Relaxed crystal structures

ScTi5NbN7 (R-3m), relaxed in PBEsol:
{"group": "R-3m", "cell": {"a": 2.998, "c": 104.374}, "sites": [["N", "3a", 0, 0, 0], ["Sc", "6c", 0, 0, 0.3459], ["N", "6c", 0, 0, 0.692], ["Nb", "6c", 0, 0, 0.0379], ["N", "6c", 0, 0, 0.7175], ["Ti", "6c", 0, 0, 0.3964], ["N", "6c", 0, 0, 0.074], ["Ti", "6c", 0, 0, 0.7523], ["N", "6c", 0, 0, 0.4307], ["Ti", "6c", 0, 0, 0.1089], ["N", "6c", 0, 0, 0.787], ["Ti", "6c", 0, 0, 0.4653], ["N", "6c", 0, 0, 0.1435], ["Ti", "6c", 0, 0, 0.8218], ["N", "3b", 0, 0, 0.5]]}
